Relaxed structures: Al0.125Ga0.875As0.5625Sb0.4375/In0.5625Al0.1875Ga0.25As on InP(001)

Each layer is strained to the substrate's lattice, and an alloy is one quasirandom cell.

A superlattice of the two layers (Al8As39Ga25In15Sb9), relaxed in r2SCAN:
96
Lattice="8.3226 0 0 0 8.3226 0 0 0 35.1968" pbc="T T T"
Al 0.081 0.005 0.722
Ga 4.096 0.033 0.821
Ga 4.175 4.144 0.901
Ga 8.315 4.167 0.856
As 2.054 0.009 2.193
As 2.065 4.154 2.219
As 6.265 4.177 2.288
Sb 6.273 8.316 2.272
Ga 2.012 2.081 3.565
Ga 2.072 6.24 3.594
Ga 6.344 2.174 3.711
Al 6.248 6.149 3.772
As 0.07 2.096 5.072
Sb 4.125 2.095 5.114
As 0.058 6.227 5.053
As 4.101 6.223 5.053
Ga 0.111 4.169 6.445
Ga 0.094 8.314 6.427
Ga 4.06 8.2 6.529
Ga 4.043 4.281 6.557
As 2.044 8.287 7.945
As 2.041 4.198 7.954
Sb 6.272 4.202 7.963
Sb 6.272 8.281 7.958
Ga 2.071 2.095 9.271
Ga 1.988 6.228 9.379
Ga 6.242 2.077 9.469
Ga 6.37 6.244 9.581
Sb 0.06 2.084 10.946
Sb 4.096 2.093 10.94
As 0.078 6.232 10.948
Sb 4.12 6.231 10.937
Ga 0.04 4.264 12.435
Al 0.129 8.198 12.408
Ga 4.137 4.169 12.54
Ga 4.029 8.317 12.482
As 6.281 4.208 13.834
As 2.052 4.195 13.896
As 2.058 8.27 13.94
Sb 6.247 8.284 13.869
Ga 1.988 2.093 15.219
Ga 6.345 2.191 15.24
Al 6.226 6.124 15.392
Ga 2.095 6.205 15.371
As 0.01 2.103 16.657
Sb 4.159 2.166 16.691
As 8.314 6.22 16.703
As 4.169 6.128 16.785
In 8.296 0.016 18.248
In 0.003 4.146 18.289
Ga 4.15 4.205 18.31
In 4.183 8.257 18.321
As 2.179 4.174 19.748
As 6.136 4.074 19.77
As 2.058 8.31 19.826
As 6.259 0.097 19.901
In 2.12 2.108 21.346
Al 6.201 2.125 21.296
In 6.221 6.205 21.303
In 2.104 6.214 21.372
As 8.201 2.195 22.739
As 4.285 2.078 22.857
As 8.294 6.143 22.863
As 4.194 6.251 22.945
Ga 4.21 4.149 24.249
Ga 8.261 4.141 24.249
Al 4.212 0.017 24.264
In 8.251 0.035 24.263
As 2.076 4.144 25.51
As 2.182 0.013 25.612
As 6.232 4.153 25.708
As 6.117 0.003 25.818
In 2.12 2.115 27.138
Al 6.207 2.108 27.134
In 2.115 6.204 27.128
Ga 6.204 6.205 27.133
As 8.219 2.078 28.512
As 8.211 6.246 28.537
As 4.271 2.191 28.634
As 4.273 6.138 28.661
In 4.219 0.021 30.113
In 8.256 0.016 30.11
Ga 4.234 4.145 30.117
In 8.252 4.148 30.094
As 2.175 4.158 31.454
As 2.077 0.003 31.595
As 6.148 4.066 31.677
As 6.236 0.11 31.772
In 2.098 2.136 33.106
In 2.121 6.188 33.09
Al 6.223 2.11 33.189
In 6.213 6.225 33.173
As 8.252 2.126 34.613
As 4.229 2.111 34.653
As 0.032 6.208 34.661
As 4.139 6.227 34.75
